Relaxed structures from a DFT study of Sc on In's site in In2O3 (Ia-3)

They can include metastable forms and reference structures, such as a clean host or a free molecule. Learned potentials proposed many of the starting structures, and made any amorphous part.

A periodic cell (In63O96Sc, charge +1, net moment 1 μB), relaxed in HSE06:
160
Lattice="0 -10.157 -10.157 0 -10.157 10.157 -10.157 0 10.157" pbc="T T T"
In -2.193 -10.157 -7.61
O -0.966 -11.579 -6.424
O -1.418 -8.813 -6.059
In -2.539 -12.349 -5.08
In -5.069 -10.159 -5.082
O -1.419 -13.883 -4.109
O -3.657 -8.814 -4.108
O -4.104 -11.58 -3.735
O -1.341 -11.125 -3.658
O -0.968 -6.5 -3.736
In -2.219 -15.205 -2.554
In -2.881 -10.159 -2.539
In -2.193 -5.083 -2.54
In -0.075 -17.713 -2.247
In -5.075 -12.7 -2.198
In 0.001 -7.619 -2.194
O -6.437 -11.121 -1.458
O -3.74 -14.258 -1.416
O -1.349 -9.186 -1.412
O -0.971 -13.817 -1.345
O -4.118 -8.738 -1.344
O -0.967 -3.66 -1.337
O -1.439 -16.566 -0.984
O -3.663 -11.5 -0.971
O -1.421 -6.424 -0.97
In -0.015 -15.229 0.004
In -2.544 -13.035 0.006
In -7.622 -12.361 -0.005
In -5.09 -10.163 -0.018
In -0.001 -10.153 0.005
In -2.544 -7.962 -0.001
In 0.001 -5.088 0.007
In -2.544 -2.894 -0.005
In -0.044 -0.072 -0.005
O -6.57 -8.823 0.919
O -3.654 -16.576 0.973
O -1.424 -11.497 0.977
O -3.662 -6.422 0.967
O -1.441 -1.361 0.979
O -0.944 -18.908 1.32
O -4.114 -13.811 1.344
O -6.062 -11.569 1.333
O -4.106 -3.655 1.342
O -1.347 -14.261 1.422
O -8.828 -11.129 1.401
O -3.763 -9.185 1.418
O -0.983 -8.738 1.361
O -6.407 -6.036 1.438
O -1.344 -4.114 1.421
In -0.004 -12.69 2.198
In -5.075 -7.615 2.194
In -0.005 -2.556 2.202
In -2.886 -15.233 2.543
In -7.29 -10.167 2.537
In -2.201 -10.155 2.544
In -2.886 -5.076 2.538
In -5.084 -12.696 2.879
In -10.154 -7.622 2.879
In -0.001 -7.619 2.899
In -5.078 -2.538 2.884
O -4.107 -16.658 3.737
O -1.341 -16.209 3.651
O -6.423 -14.27 3.663
O -9.181 -13.819 3.739
O -0.972 -11.575 3.747
O -3.737 -11.126 3.654
O -8.814 -9.189 3.657
O -6.056 -8.741 3.705
O -4.115 -6.497 3.731
O -1.348 -6.049 3.653
O -6.424 -4.105 3.656
O -3.733 -0.97 3.656
O -3.66 -13.89 4.106
O -6.502 -11.503 4.101
O -1.412 -8.814 4.131
O -8.737 -6.422 4.098
O -3.659 -3.735 4.107
In -2.537 -17.431 5.077
In -5.072 -15.237 5.079
In -0.003 -15.237 5.077
In -7.614 -13.044 5.083
In -2.543 -12.356 5.078
In -10.155 -10.159 5.081
In -5.08 -10.158 5.072
In -0.008 -10.167 5.101
In -7.619 -7.962 5.075
In -2.56 -7.269 5.062
In -5.085 -5.076 5.077
In -0.005 -5.065 5.066
In -7.615 -2.888 5.074
O -3.657 -8.813 6.047
O -6.503 -6.424 6.047
O -6.493 -16.595 6.061
O -1.42 -13.889 6.052
O -8.732 -11.507 6.053
O -6.048 -13.819 6.422
O -4.102 -11.575 6.418
O -9.184 -8.738 6.423
O -0.996 -6.48 6.392
O -6.053 -3.659 6.423
O -6.434 -19.386 6.505
O -3.734 -16.209 6.501
O -8.817 -14.279 6.513
O -1.332 -11.128 6.514
O -6.418 -9.187 6.49
O -3.742 -6.045 6.495
O -8.814 -4.1 6.497
In -5.076 -17.783 7.271
In -10.153 -12.691 7.278
In -0.001 -12.71 7.282
In -5.076 -7.618 7.273
In -7.27 -15.237 7.611
In -7.959 -10.155 7.619
In -2.877 -10.154 7.614
In -7.274 -5.082 7.618
In -5.079 -12.689 7.957
O -8.826 -16.283 8.728
O -3.734 -14.256 8.728
O -6.414 -11.122 8.736
O -1.272 -9.167 8.731
O -8.811 -6.049 8.741
O -6.04 -16.634 8.812
O -9.183 -11.575 8.821
O -4.07 -8.734 8.811
O -6.044 -6.504 8.813
O -9.169 -1.4 8.79
O -8.52 -19.073 9.175
O -6.509 -13.894 9.185
O -3.643 -11.492 9.18
O -8.738 -8.813 9.19
O -6.5 -3.732 9.184
In -7.578 -17.342 10.178
In -5.063 -15.218 10.153
In -7.616 -12.345 10.161
In -5.069 -10.157 10.16
In -2.532 -7.955 10.17
In -7.615 -7.277 10.159
In -5.081 -5.079 10.16
O -8.74 -13.894 11.122
O -6.493 -8.816 11.132
O -8.738 -3.737 11.134
O -9.184 -16.653 11.487
O -6.047 -11.577 11.501
O -9.183 -6.509 11.514
O -8.814 -11.118 11.593
O -3.722 -9.182 11.578
O -6.421 -6.052 11.578
In -5.077 -7.617 12.354
In -7.969 -15.223 12.706
In -7.271 -10.157 12.708
In -7.958 -5.088 12.702
O -9.19 -13.808 13.894
O -8.811 -9.193 13.886
O -6.051 -8.736 13.895
O -6.498 -11.503 14.266
O -8.739 -6.434 14.286
In -7.603 -7.967 15.253
O -8.702 -11.482 16.226
O -9.147 -8.765 16.73
Sc -7.902 -10.252 17.703

A periodic cell (In63O96Sc), relaxed in HSE06:
160
Lattice="0 -10.157 -10.157 0 -10.157 10.157 -10.157 0 10.157" pbc="T T T"
In -2.192 -10.159 -7.619
O -0.969 -11.578 -6.424
O -1.42 -8.813 -6.05
In -2.539 -12.351 -5.079
O -1.419 -13.892 -4.108
O -3.662 -8.815 -4.108
O -4.108 -11.578 -3.733
O -1.343 -11.128 -3.658
O -0.968 -6.499 -3.735
In -2.194 -15.236 -2.539
In -2.883 -10.158 -2.539
In -2.194 -5.08 -2.539
In -5.086 -12.686 -2.192
O -3.734 -14.263 -1.421
O -6.445 -11.098 -1.448
O -1.343 -9.188 -1.42
O -0.968 -13.817 -1.344
O -4.108 -8.738 -1.345
O -0.969 -3.658 -1.342
O -1.417 -16.583 -0.973
O -3.662 -11.501 -0.97
O -1.419 -6.424 -0.97
In -5.077 -15.233 -0.001
In -2.539 -13.041 -0.001
In -7.621 -12.343 -0.008
In -5.087 -10.157 -0.009
In -2.54 -7.965 0
In -5.079 -5.082 0
In -2.539 -2.885 0.001
O -3.656 -16.58 0.97
O -1.42 -11.503 0.972
O -6.501 -8.815 0.972
O -3.657 -6.424 0.97
O -1.417 -1.345 0.967
O -0.963 -18.896 1.34
O -4.106 -13.815 1.344
O -6.05 -11.579 1.337
O -0.969 -8.738 1.346
O -4.109 -3.659 1.344
O -1.342 -14.267 1.42
O -8.812 -11.125 1.418
O -3.735 -9.19 1.418
O -6.423 -6.053 1.418
O -1.344 -4.109 1.422
In -5.078 -7.62 2.193
In -2.883 -15.236 2.539
In -7.272 -10.159 2.54
In -2.192 -10.157 2.541
In -2.884 -5.08 2.539
In -5.078 -12.697 2.882
In -10.155 -7.619 2.884
In -5.078 -2.539 2.885
O -4.107 -16.658 3.734
O -1.342 -16.206 3.658
O -6.421 -14.268 3.659
O -9.185 -13.816 3.734
O -0.963 -11.577 3.739
O -3.731 -11.129 3.658
O -8.811 -9.187 3.659
O -6.047 -8.738 3.735
O -4.109 -6.5 3.734
O -1.344 -6.05 3.657
O -6.423 -4.106 3.661
O -3.736 -0.969 3.66
O -3.656 -13.893 4.108
O -6.496 -11.504 4.106
O -1.417 -8.814 4.112
O -8.735 -6.422 4.107
O -3.657 -3.735 4.109
In -2.539 -17.432 5.08
In -5.077 -15.24 5.079
In -7.616 -13.044 5.079
In -2.535 -12.353 5.078
In -10.156 -10.158 5.078
In -5.076 -10.158 5.079
In -7.616 -7.963 5.079
In -2.539 -7.274 5.077
In -10.156 -5.076 5.079
In -5.079 -5.077 5.079
In -7.619 -2.873 5.086
In -5.087 -0.002 5.087
O -6.498 -16.592 6.05
O -8.734 -11.504 6.048
O -3.656 -8.815 6.05
O -6.499 -6.423 6.05
O -1.417 -13.89 6.052
O -6.047 -13.821 6.423
O -4.104 -11.579 6.423
O -9.185 -8.738 6.423
O -0.969 -6.501 6.421
O -6.048 -3.657 6.424
O -6.445 -19.375 6.527
O -3.734 -16.21 6.5
O -8.81 -14.269 6.5
O -1.337 -11.13 6.5
O -6.421 -9.188 6.499
O -3.734 -6.05 6.498
O -8.813 -4.099 6.5
In -5.086 -17.787 7.271
In -10.155 -12.698 7.272
In -5.077 -7.618 7.273
In -7.271 -15.241 7.618
In -7.961 -10.158 7.618
In -2.88 -10.158 7.618
In -7.271 -5.075 7.618
In -10.151 -17.78 7.954
In -5.077 -12.698 7.962
In -10.155 -7.618 7.963
O -8.813 -16.217 8.735
O -3.734 -14.266 8.737
O -6.421 -11.128 8.736
O -1.337 -9.186 8.735
O -8.81 -6.047 8.735
O -6.048 -16.659 8.812
O -9.185 -11.578 8.812
O -4.104 -8.737 8.813
O -6.047 -6.495 8.812
O -9.17 -1.406 8.799
O -8.699 -19.002 9.144
O -6.499 -13.893 9.186
O -3.656 -11.501 9.186
O -8.734 -8.812 9.187
O -6.498 -3.724 9.186
In -7.619 -17.443 10.149
In -10.149 -0.002 10.149
In -10.156 -15.24 10.157
In -7.616 -12.353 10.157
In -10.156 -10.158 10.157
In -5.076 -10.158 10.157
In -2.535 -7.963 10.157
In -7.616 -7.272 10.157
In -10.156 -5.079 10.158
O -8.735 -13.894 11.128
O -6.496 -8.812 11.129
O -8.735 -3.732 11.126
O -9.183 -16.663 11.497
O -6.047 -11.578 11.501
O -9.185 -6.5 11.502
O -8.811 -11.129 11.576
O -3.731 -9.187 11.578
O -6.421 -6.048 11.577
In -10.155 -2.54 12.349
In -10.155 -12.697 12.352
In -5.078 -7.619 12.354
In -7.959 -15.237 12.696
In -7.272 -10.157 12.696
In -7.962 -5.08 12.696
In -10.155 -7.619 13.043
O -8.812 -9.192 13.817
O -9.183 -13.81 13.895
O -6.05 -8.737 13.898
O -6.501 -11.501 14.263
O -8.735 -6.427 14.267
In -10.149 -10.158 15.243
In -7.621 -7.973 15.243
In -10.156 -5.08 15.235
O -8.699 -11.471 16.248
O -9.17 -8.753 16.593
In -10.151 -12.693 17.439
Sc -7.965 -10.158 17.775
